Relaxed structures from a DFT study of these cases:
- Al vacancy in AuAl (P21/m)
- Al on Au's site in AuAl (P21/m)
- Au vacancy in AuAl (P21/m)
- interstitial Au in AuAl (P21/m)
- interstitial Al in AuAl (P21/m)
- Au on Al's site in AuAl (P21/m)

They can include metastable forms and reference structures, such as a clean host or a free molecule. Learned potentials proposed many of the starting structures, and made any amorphous part.

A periodic cell (Al119Au120), relaxed in r2SCAN:
239
Lattice="-5.8495 10.2845 -12.6805 5.8495 10.2845 12.6805 12.8921 10.2845 -6.3193" pbc="T T T"
Al 7.458 21.315 -17.968
Au 5.758 17.99 -15.882
Au 1.792 16.294 -15.834
Au 8.126 19.712 -15.828
Al 3.394 17.999 -14.734
Al 6.373 16.299 -13.822
Al 6.36 19.712 -13.826
Au 2.445 16.303 -12.796
Au 8.774 16.294 -12.783
Au 8.773 19.712 -12.792
Au 8.774 23.13 -12.783
Au -1.481 14.584 -12.551
Au 4.854 14.594 -12.554
Au 4.848 18.005 -12.558
Al 0.938 14.593 -11.529
Al 7.263 14.581 -11.525
Al 7.256 18.008 -11.534
Al 7.256 21.416 -11.534
Al -2.394 12.857 -10.638
Al 3.917 12.873 -10.626
Al 3.902 16.299 -10.628
Al 10.243 16.285 -10.616
Al 3.887 19.712 -10.632
Al 10.23 19.712 -10.624
Al 10.243 23.139 -10.616
Al 10.241 26.584 -10.613
Au -0.808 11.144 -9.529
Au 5.497 11.146 -9.522
Au 7.874 12.844 -9.466
Au 1.552 12.872 -9.478
Au -0.826 14.58 -9.518
Au 5.501 14.587 -9.521
Au 1.541 16.299 -9.472
Au 7.87 16.298 -9.48
Au 5.491 18.011 -9.517
Au 7.868 19.712 -9.476
Au 5.491 21.413 -9.517
Au 7.87 23.126 -9.48
Al -3.181 7.716 -8.396
Al -3.181 11.139 -8.396
Al 3.133 11.146 -8.381
Al 3.135 14.591 -8.364
Al 9.45 14.579 -8.375
Al 3.132 18.007 -8.355
Al 9.462 18.005 -8.364
Al 9.462 21.419 -8.364
Al 9.45 24.844 -8.375
Al -0.205 9.427 -7.479
Al 6.122 9.427 -7.478
Al -0.211 12.861 -7.472
Al 6.083 12.87 -7.473
Al -0.213 16.289 -7.456
Al 6.112 16.295 -7.466
Al 6.11 19.712 -7.455
Al 6.112 23.129 -7.466
Au 2.203 9.427 -6.457
Au 2.203 12.862 -6.453
Au 8.503 12.888 -6.467
Au 8.522 9.427 -6.445
Au 2.186 16.308 -6.422
Au 8.519 16.297 -6.437
Au 2.189 19.712 -6.41
Au 8.524 19.712 -6.437
Au 8.519 23.127 -6.437
Au -1.719 7.716 -6.226
Au 4.598 7.721 -6.22
Au -1.719 11.139 -6.226
Au 4.598 11.134 -6.22
Au 10.916 11.084 -6.216
Au -1.727 14.568 -6.226
Au 4.588 14.592 -6.202
Au 10.923 14.584 -6.227
Au 4.6 17.997 -6.198
Au 10.924 17.988 -6.2
Au 4.6 21.427 -6.198
Au 10.924 21.436 -6.2
Au 10.923 24.84 -6.227
Au 10.916 28.34 -6.216
Al 13.308 28.393 -5.288
Al 0.696 7.714 -5.202
Al 7.017 7.701 -5.212
Al 0.696 11.141 -5.202
Al 7.017 11.154 -5.212
Al 0.685 14.573 -5.19
Al 7.002 14.579 -5.191
Al 13.337 14.57 -5.204
Al 0.653 18.019 -5.153
Al 7.007 18.005 -5.174
Al 13.336 18.002 -5.181
Al 7.007 21.419 -5.174
Al 13.336 21.421 -5.181
Al 7.002 24.845 -5.191
Al 13.337 24.854 -5.204
Al 3.669 6 -4.292
Al 3.672 9.427 -4.292
Al 10.021 9.427 -4.301
Al 10.011 12.841 -4.341
Al 3.669 12.855 -4.292
Al 3.662 16.288 -4.264
Al 10.009 16.275 -4.278
Al 3.663 19.712 -4.268
Al 9.989 19.712 -4.279
Al 10.009 23.148 -4.278
Al 10.011 26.583 -4.341
Au -1.072 4.28 -3.178
Au -1.065 7.723 -3.194
Au 5.267 7.712 -3.189
Au 7.647 9.427 -3.162
Au -1.065 11.132 -3.194
Au 5.267 11.143 -3.189
Au 11.607 11.15 -3.201
Au 7.641 12.846 -3.153
Au 13.973 12.827 -3.183
Au 11.595 14.542 -3.189
Au -1.072 14.575 -3.178
Au 5.257 14.562 -3.174
Au 5.25 17.998 -3.155
Au 11.581 18.003 -3.165
Au 5.25 21.426 -3.155
Au 11.581 21.421 -3.165
Au 11.595 24.882 -3.189
Au 13.973 26.596 -3.183
Au 1.304 6 -3.149
Au 1.309 9.427 -3.145
Au 1.304 12.854 -3.149
Au 1.297 16.284 -3.128
Au 7.637 16.269 -3.144
Au 13.951 16.276 -3.139
Au -1.068 17.985 -3.139
Au 1.274 19.712 -3.111
Au 7.621 19.712 -3.123
Au 13.946 19.712 -3.126
Au 13.951 23.148 -3.139
Au 7.637 23.154 -3.144
Al 9.244 11.14 -2.054
Al 2.883 4.283 -2.02
Al 2.9 7.713 -2.041
Al 2.9 11.142 -2.041
Al 9.236 14.546 -2.043
Al 2.883 14.572 -2.02
Al 2.862 18.015 -2.015
Al 9.213 17.988 -2.027
Al 2.862 21.409 -2.015
Al 9.213 21.436 -2.027
Al 9.236 24.878 -2.043
Al -0.474 2.508 -1.115
Al -0.446 6.009 -1.145
Al 5.882 6.013 -1.131
Al -0.461 9.427 -1.133
Al 5.883 9.427 -1.143
Al -0.446 12.846 -1.145
Al 5.882 12.842 -1.131
Al 12.223 12.84 -1.141
Al 5.9 16.245 -1.13
Al -0.474 16.347 -1.115
Al 12.202 16.264 -1.13
Al 5.874 19.712 -1.105
Al 12.205 19.712 -1.105
Al 5.9 23.179 -1.13
Al 12.202 23.16 -1.13
Au 1.954 2.555 -0.093
Au 1.966 6.011 -0.113
Au 1.958 9.427 -0.118
Au 8.295 9.427 -0.13
Au 1.966 12.844 -0.113
Au 8.294 12.836 -0.116
Au 1.954 16.3 -0.093
Au 8.31 16.252 -0.112
Au 14.616 16.271 -0.1
Au 2.051 19.712 -0.108
Au 8.298 19.712 -0.104
Au 14.615 19.712 -0.062
Au 8.31 23.172 -0.112
Au 14.616 23.153 -0.1
Au 4.368 7.725 0.125
Au 4.368 11.13 0.125
Au 10.698 11.135 0.122
Au 10.703 14.545 0.126
Au 4.369 14.556 0.129
Au 4.404 17.952 0.113
Au 10.693 17.983 0.126
Au 10.693 21.441 0.126
Au 4.404 21.472 0.113
Al 6.808 17.972 1.145
Al 6.808 21.452 1.145
Al 6.78 7.731 1.154
Al 6.78 11.124 1.154
Al 6.788 14.546 1.151
Al 13.113 14.558 1.156
Al 13.104 17.978 1.151
Al 13.104 21.446 1.151
Al 3.43 6.004 2.049
Al 3.43 12.851 2.049
Al 3.455 16.282 2.043
Al 3.47 19.712 2.03
Al 9.77 19.712 2.047
Al 3.421 9.427 2.051
Al 9.752 12.84 2.053
Al 9.766 16.266 2.054
Al 16.144 19.712 2.088
Al 16.091 23.125 2.068
Au 5.01 7.715 3.172
Au 7.382 9.427 3.226
Au 5.01 11.14 3.172
Au 7.391 12.841 3.209
Au 5.023 14.559 3.162
Au 11.351 14.552 3.159
Au 7.402 16.267 3.202
Au 13.723 16.295 3.215
Au 5.042 17.995 3.152
Au 11.347 17.994 3.158
Au 7.403 19.712 3.188
Au 13.723 19.712 3.18
Al 2.641 4.267 4.287
Al 2.63 7.714 4.3
Al 2.63 11.141 4.3
Al 8.982 11.133 4.326
Al 8.984 14.548 4.316
Al 2.641 14.588 4.287
Al 8.983 17.993 4.3
Al 15.326 18.024 4.324
Al 15.326 21.4 4.324
Al 5.628 9.427 5.226
Al 5.637 12.85 5.224
Al 5.638 16.279 5.208
Al 11.933 16.27 5.208
Au 8.053 16.277 6.228
Au 14.353 16.251 6.213
Au 8.036 12.832 6.258
Au 4.11 7.711 6.451
Au 4.11 11.144 6.451
Au 10.437 14.547 6.479
Au 4.122 14.571 6.455
Al 6.502 11.12 7.528
Al 6.535 14.567 7.491
Al 9.511 12.852 8.417
Au 4.782 11.154 9.542
Au 11.106 14.577 9.507
Au 7.147 12.856 9.553

A periodic cell (Al119Au120), relaxed in r2SCAN:
239
Lattice="-5.8495 10.2845 -12.6805 5.8495 10.2845 12.6805 12.8921 10.2845 -6.3193" pbc="T T T"
Au 5.736 18.01 -15.867
Au 1.788 16.301 -15.822
Au 8.112 19.712 -15.823
Al 3.38 18.008 -14.714
Al 6.354 16.291 -13.806
Al 6.356 19.712 -13.805
Au 2.437 16.293 -12.784
Au 8.767 16.285 -12.783
Au 8.766 19.712 -12.776
Au 8.767 23.139 -12.783
Au -1.487 14.576 -12.553
Au 4.843 14.578 -12.554
Au 4.84 17.999 -12.55
Al 0.928 14.57 -11.536
Al 7.262 14.563 -11.518
Al 7.253 17.997 -11.526
Al 7.253 21.427 -11.526
Al -2.425 12.86 -10.639
Al 3.88 12.88 -10.64
Al 3.911 16.282 -10.623
Al 10.23 16.278 -10.624
Al 3.907 19.712 -10.625
Al 10.242 19.712 -10.611
Al 10.23 23.146 -10.624
Al 10.294 26.654 -10.598
Au -0.831 11.145 -9.532
Au 5.46 11.189 -9.519
Au 7.891 12.824 -9.473
Au 1.526 12.873 -9.478
Au -0.841 14.575 -9.524
Au 5.497 14.561 -9.515
Au 1.539 16.282 -9.48
Au 7.868 16.275 -9.479
Au 5.498 18 -9.512
Au 7.869 19.712 -9.476
Au 5.498 21.424 -9.512
Au 7.868 23.149 -9.479
Al -3.196 7.715 -8.388
Al -3.196 11.14 -8.388
Al 3.109 11.154 -8.374
Al 9.465 14.549 -8.384
Al 3.128 14.575 -8.362
Al 3.132 17.993 -8.373
Al 9.451 17.995 -8.368
Al 9.451 21.429 -8.368
Al 9.465 24.875 -8.384
Al -0.214 9.427 -7.482
Al 6.085 9.427 -7.485
Al 6.119 12.846 -7.469
Al -0.228 12.865 -7.468
Al -0.221 16.298 -7.457
Al 6.122 16.269 -7.468
Al 6.12 19.712 -7.459
Al 6.122 23.155 -7.468
Au 2.196 9.427 -6.452
Au 8.527 9.427 -6.488
Au 8.534 12.816 -6.48
Au 8.538 16.269 -6.45
Au 2.211 19.712 -6.461
Au 8.538 23.155 -6.45
Au 2.194 12.859 -6.446
Au 2.2 16.293 -6.436
Au 8.53 19.712 -6.432
Au -1.727 7.719 -6.224
Au 4.594 7.715 -6.212
Au -1.727 11.136 -6.224
Au 4.594 11.14 -6.212
Au 10.923 11.155 -6.234
Au 10.929 14.54 -6.216
Au -1.732 14.586 -6.212
Au 4.61 14.561 -6.211
Au 4.612 17.989 -6.22
Au 10.924 18.003 -6.212
Au 4.612 21.435 -6.22
Au 10.924 21.421 -6.212
Au 10.929 24.884 -6.216
Au 10.923 28.268 -6.234
Al 0.683 7.714 -5.199
Al 7.018 7.731 -5.201
Al 0.683 11.141 -5.199
Al 7.018 11.124 -5.201
Al 13.336 11.145 -5.2
Al 7.04 14.54 -5.202
Al 0.683 14.571 -5.2
Al 13.337 14.557 -5.184
Al 0.679 18.022 -5.188
Al 7.026 17.985 -5.196
Al 13.327 17.973 -5.187
Al 7.026 21.439 -5.196
Al 13.327 21.451 -5.187
Al 7.04 24.884 -5.202
Al 13.337 24.867 -5.184
Al 13.336 28.279 -5.2
Al 3.67 6.01 -4.289
Al 3.662 9.427 -4.287
Al 9.987 9.427 -4.318
Al 3.67 12.845 -4.289
Al 9.995 12.846 -4.296
Al 3.701 16.279 -4.291
Al 10.006 16.278 -4.292
Al 3.684 19.712 -4.302
Al 10.013 19.712 -4.275
Al 10.006 23.146 -4.292
Al 9.995 26.578 -4.296
Au -1.06 4.292 -3.196
Au -1.071 7.697 -3.185
Au 5.258 7.721 -3.178
Au 5.258 11.134 -3.178
Au 11.585 11.129 -3.187
Au -1.071 11.158 -3.185
Au 5.277 14.55 -3.189
Au -1.06 14.563 -3.196
Au 11.586 14.566 -3.171
Au 1.328 16.26 -3.168
Au 5.274 18.004 -3.183
Au 11.587 17.989 -3.162
Au -1.055 18.113 -3.207
Au 1.338 19.712 -3.151
Au 13.954 19.712 -3.16
Au 5.274 21.42 -3.183
Au 11.587 21.435 -3.162
Au 11.586 24.858 -3.171
Au 1.313 6.011 -3.143
Au 1.298 9.427 -3.145
Au 7.632 9.427 -3.138
Au 1.313 12.844 -3.143
Au 7.638 12.839 -3.141
Au 13.957 12.857 -3.134
Au 7.639 16.281 -3.145
Au 13.958 16.297 -3.112
Au 7.642 19.712 -3.144
Au 7.639 23.143 -3.145
Au 13.958 23.127 -3.112
Au 13.957 26.567 -3.134
Al 2.911 4.296 -2.04
Al 2.893 7.727 -2.018
Al 2.893 11.128 -2.018
Al 9.229 11.131 -2.034
Al 2.911 14.559 -2.04
Al 9.221 14.558 -2.037
Al 2.901 17.987 -2.05
Al 9.225 18 -2.027
Al 2.901 21.437 -2.05
Al 9.225 21.424 -2.027
Al 9.221 24.866 -2.037
Al -0.456 2.552 -1.2
Al -0.456 16.303 -1.2
Al -0.457 5.989 -1.131
Al 5.873 6.012 -1.125
Al -0.448 9.427 -1.141
Al 5.869 9.427 -1.119
Al 5.873 12.842 -1.125
Al 12.204 12.848 -1.126
Al -0.457 12.866 -1.131
Al 5.871 16.274 -1.139
Al 12.213 16.286 -1.099
Al 5.885 19.712 -1.129
Al 12.243 19.712 -1.116
Al 5.871 23.15 -1.139
Al 12.213 23.138 -1.099
Au 1.96 2.569 -0.129
Au 1.96 5.99 -0.111
Au 1.956 9.427 -0.071
Au 8.284 9.427 -0.104
Au 8.287 12.846 -0.103
Au 1.96 12.865 -0.111
Au 1.96 16.286 -0.129
Au 8.292 16.279 -0.127
Au 14.623 16.304 -0.061
Au 1.964 19.712 -0.121
Au 8.297 19.712 -0.094
Au 8.292 23.145 -0.127
Au 14.623 23.12 -0.061
Au 14.643 19.712 -0.01
Au 4.358 7.714 0.147
Au 4.358 11.141 0.147
Au 10.69 11.141 0.131
Au 4.363 14.563 0.128
Au 10.692 14.561 0.126
Au 4.367 17.997 0.116
Au 10.705 18.01 0.136
Au 4.367 21.427 0.116
Au 10.705 21.414 0.136
Al 6.777 14.57 1.144
Al 6.782 17.984 1.142
Al 6.782 21.44 1.142
Al 6.772 7.718 1.163
Al 6.772 11.137 1.163
Al 13.111 14.576 1.162
Al 13.122 18.027 1.183
Al 13.122 21.397 1.183
Al 3.425 16.28 2.042
Al 9.729 16.259 2.04
Al 3.436 19.712 2.038
Al 3.416 6.007 2.064
Al 3.446 9.427 2.074
Al 3.416 12.848 2.064
Al 9.76 12.857 2.057
Al 9.771 19.712 2.07
Al 16.143 23.055 2.082
Au 5.019 17.994 3.149
Au 5.015 7.702 3.188
Au 7.389 9.427 3.209
Au 5.015 11.153 3.188
Au 7.389 12.857 3.201
Au 5.009 14.564 3.157
Au 11.346 14.578 3.166
Au 7.376 16.266 3.203
Au 13.741 16.315 3.207
Au 11.309 17.95 3.161
Au 7.39 19.712 3.186
Au 13.628 19.712 3.206
Al 15.355 18.116 4.2
Al 15.355 21.308 4.2
Al 2.645 4.296 4.312
Al 8.981 11.147 4.308
Al 2.645 14.558 4.312
Al 8.977 14.564 4.319
Al 8.959 17.985 4.307
Al 2.641 7.751 4.35
Al 2.641 11.103 4.35
Al 5.622 9.427 5.223
Al 5.628 12.841 5.224
Al 5.622 16.275 5.213
Al 11.968 16.293 5.212
Au 8.049 12.846 6.245
Au 8.043 16.281 6.235
Au 14.383 16.323 6.201
Au 4.128 7.742 6.49
Au 4.128 11.113 6.49
Au 4.117 14.553 6.469
Au 10.459 14.579 6.469
Al 6.528 11.117 7.492
Al 6.533 14.569 7.481
Al 9.551 12.861 8.389
Au 4.794 11.027 9.473
Au 7.178 12.879 9.513
Au 11.126 14.59 9.492
Al 5.394 9.427 11.539

A periodic cell (Al120Au119), relaxed in r2SCAN:
239
Lattice="-5.8495 10.2845 -12.6805 5.8495 10.2845 12.6805 12.8921 10.2845 -6.3193" pbc="T T T"
Al 7.502 21.423 -17.862
Au 1.792 16.295 -15.844
Au 5.751 18.025 -15.849
Au 8.127 19.712 -15.807
Al 3.393 17.991 -14.72
Al 6.361 16.285 -13.808
Al 6.356 19.712 -13.792
Au 2.443 16.295 -12.773
Au 8.769 16.274 -12.772
Au 8.772 19.712 -12.781
Au 8.769 23.15 -12.772
Au -1.477 14.586 -12.561
Au 4.84 14.578 -12.555
Au 4.849 17.99 -12.542
Al 0.934 14.574 -11.539
Al 7.252 14.563 -11.519
Al 7.265 17.996 -11.525
Al 7.265 21.428 -11.525
Al -2.406 12.863 -10.634
Al 3.904 12.859 -10.632
Al 3.926 16.284 -10.615
Al 10.236 16.269 -10.604
Al 3.882 19.712 -10.649
Al 10.238 19.712 -10.62
Al 10.236 23.155 -10.604
Al 10.211 26.584 -10.596
Au -0.824 11.142 -9.526
Au 5.494 11.149 -9.511
Au 7.864 12.841 -9.462
Au 1.541 12.86 -9.479
Au -0.825 14.586 -9.532
Au 5.499 14.559 -9.508
Au 1.551 16.293 -9.491
Au 7.867 16.282 -9.469
Au 5.499 18.02 -9.522
Au 7.877 19.712 -9.471
Au 5.499 21.404 -9.522
Au 7.867 23.142 -9.469
Al -3.189 7.705 -8.381
Al -3.189 11.15 -8.381
Al 3.127 11.141 -8.374
Al 3.132 14.576 -8.374
Al 3.139 18.003 -8.372
Al 9.462 17.993 -8.365
Al 9.462 21.431 -8.365
Al 9.429 11.095 -8.292
Al 9.435 14.544 -8.34
Al 9.435 24.88 -8.34
Al -0.227 9.427 -7.472
Al 6.152 9.427 -7.456
Al -0.23 12.873 -7.476
Al -0.213 16.295 -7.472
Al 6.111 16.287 -7.466
Al 6.113 19.712 -7.461
Al 6.111 23.137 -7.466
Al 6.125 12.831 -7.446
Au 2.181 12.879 -6.455
Au 2.186 9.427 -6.449
Au 8.516 12.723 -6.397
Au 2.203 16.287 -6.448
Au 8.526 16.276 -6.436
Au 2.201 19.712 -6.45
Au 8.528 19.712 -6.445
Au 8.526 23.148 -6.436
Au -1.729 7.702 -6.218
Au 4.569 7.708 -6.214
Au 4.569 11.147 -6.214
Au 10.903 11.08 -6.182
Au -1.729 11.153 -6.218
Au -1.732 14.588 -6.209
Au 4.611 14.559 -6.216
Au 10.91 14.553 -6.198
Au 4.601 17.999 -6.206
Au 10.926 17.988 -6.204
Au 4.601 21.425 -6.206
Au 10.926 21.436 -6.204
Au 10.91 24.871 -6.198
Au 10.903 28.344 -6.182
Al 7.045 7.906 -5.255
Al 7.045 10.949 -5.255
Al 0.685 7.703 -5.204
Al 0.685 11.152 -5.204
Al 7.035 14.54 -5.204
Al 0.676 14.585 -5.191
Al 13.338 14.577 -5.18
Al 0.691 17.998 -5.184
Al 7.016 17.997 -5.189
Al 13.34 17.992 -5.185
Al 7.016 21.427 -5.189
Al 13.34 21.431 -5.185
Al 13.338 24.847 -5.18
Al 7.035 24.884 -5.204
Al 13.352 28.285 -5.182
Al 9.975 9.427 -4.371
Al 3.672 5.998 -4.3
Al 3.668 9.427 -4.292
Al 10.02 12.827 -4.282
Al 3.672 12.857 -4.3
Al 3.676 16.277 -4.289
Al 9.999 16.281 -4.277
Al 3.663 19.712 -4.283
Al 9.993 19.712 -4.286
Al 9.999 23.143 -4.277
Al 10.02 26.597 -4.282
Au -1.078 4.268 -3.172
Au -1.065 7.714 -3.193
Au 5.272 7.71 -3.206
Au 7.673 9.427 -3.221
Au -1.065 11.141 -3.193
Au 5.272 11.145 -3.206
Au 11.601 11.115 -3.168
Au 7.642 12.845 -3.164
Au -1.078 14.587 -3.172
Au 5.27 14.559 -3.191
Au 11.59 14.57 -3.17
Au -1.073 17.983 -3.17
Au 5.258 17.999 -3.177
Au 11.585 18.002 -3.173
Au 5.258 21.425 -3.177
Au 11.585 21.421 -3.173
Au 11.59 24.854 -3.17
Au 1.305 5.997 -3.15
Au 1.306 9.427 -3.15
Au 1.305 12.858 -3.15
Au 13.966 12.86 -3.134
Au 1.307 16.277 -3.139
Au 7.633 16.283 -3.143
Au 13.961 16.296 -3.125
Au 1.299 19.712 -3.136
Au 7.627 19.712 -3.138
Au 13.96 19.712 -3.13
Au 7.633 23.141 -3.143
Au 13.961 23.128 -3.125
Au 13.966 26.564 -3.134
Al 2.904 4.291 -2.039
Al 2.898 7.714 -2.044
Al 2.898 11.141 -2.044
Al 9.242 11.148 -2.039
Al 2.904 14.564 -2.039
Al 9.215 14.552 -2.038
Al 2.892 17.993 -2.035
Al 9.218 18.001 -2.032
Al 2.892 21.431 -2.035
Al 9.218 21.423 -2.032
Al 9.215 24.872 -2.038
Al 5.886 9.427 -1.176
Al -0.458 2.553 -1.117
Al -0.459 5.99 -1.141
Al 5.892 6.014 -1.141
Al -0.458 9.427 -1.137
Al 5.892 12.841 -1.141
Al -0.459 12.865 -1.141
Al 12.211 12.854 -1.127
Al -0.458 16.302 -1.117
Al 5.875 16.273 -1.136
Al 12.197 16.287 -1.118
Al 5.875 19.712 -1.123
Al 12.208 19.712 -1.116
Al 12.197 23.137 -1.118
Al 5.875 23.151 -1.136
Au 8.301 9.427 -0.174
Au 1.969 2.583 -0.109
Au 1.961 6.001 -0.122
Au 1.956 9.427 -0.113
Au 8.293 12.844 -0.092
Au 1.961 12.854 -0.122
Au 1.969 16.271 -0.109
Au 8.292 16.277 -0.116
Au 14.612 16.287 -0.101
Au 1.968 19.712 -0.117
Au 8.286 19.712 -0.097
Au 8.292 23.147 -0.116
Au 14.612 23.137 -0.101
Au 14.609 19.712 -0.032
Au 4.37 7.726 0.111
Au 4.37 11.129 0.111
Au 10.698 11.149 0.139
Au 4.373 14.553 0.12
Au 10.69 14.561 0.126
Au 4.366 17.99 0.121
Au 10.683 18.002 0.129
Au 4.366 21.434 0.121
Au 10.683 21.422 0.129
Al 6.784 7.744 1.137
Al 6.784 11.111 1.137
Al 6.783 14.566 1.141
Al 6.781 17.987 1.144
Al 6.781 21.437 1.144
Al 13.102 14.576 1.161
Al 13.091 17.986 1.163
Al 13.091 21.438 1.163
Al 3.428 6.013 2.04
Al 3.431 9.427 2.045
Al 3.428 12.842 2.04
Al 3.443 16.276 2.046
Al 9.754 16.281 2.049
Al 3.439 19.712 2.042
Al 9.776 12.855 2.065
Al 9.764 19.712 2.061
Al 16.095 19.712 2.107
Al 16.06 23.124 2.084
Au 5.024 14.553 3.149
Au 5.021 7.715 3.154
Au 7.389 9.427 3.209
Au 5.021 11.14 3.154
Au 7.4 12.846 3.189
Au 11.348 14.58 3.173
Au 7.391 16.279 3.201
Au 13.714 16.299 3.219
Au 5.025 17.998 3.155
Au 11.343 17.99 3.17
Au 7.392 19.712 3.196
Au 13.73 19.712 3.284
Al 2.66 4.294 4.298
Al 2.657 7.73 4.316
Al 2.657 11.125 4.316
Al 8.989 11.136 4.309
Al 2.66 14.561 4.298
Al 8.981 14.564 4.307
Al 8.977 17.999 4.306
Al 15.279 18.044 4.388
Al 5.631 9.427 5.22
Al 5.637 12.845 5.209
Al 5.619 16.266 5.204
Al 11.975 16.308 5.235
Au 8.053 12.853 6.232
Au 8.03 16.261 6.226
Au 14.366 16.416 6.284
Au 4.124 7.716 6.478
Au 4.124 11.139 6.478
Au 4.117 14.551 6.471
Au 10.46 14.58 6.464
Al 6.54 11.141 7.496
Al 6.526 14.555 7.49
Al 9.526 12.862 8.392
Au 4.776 11.156 9.511
Au 7.157 12.863 9.542
Au 11.12 14.581 9.489
Al 5.391 9.427 11.547
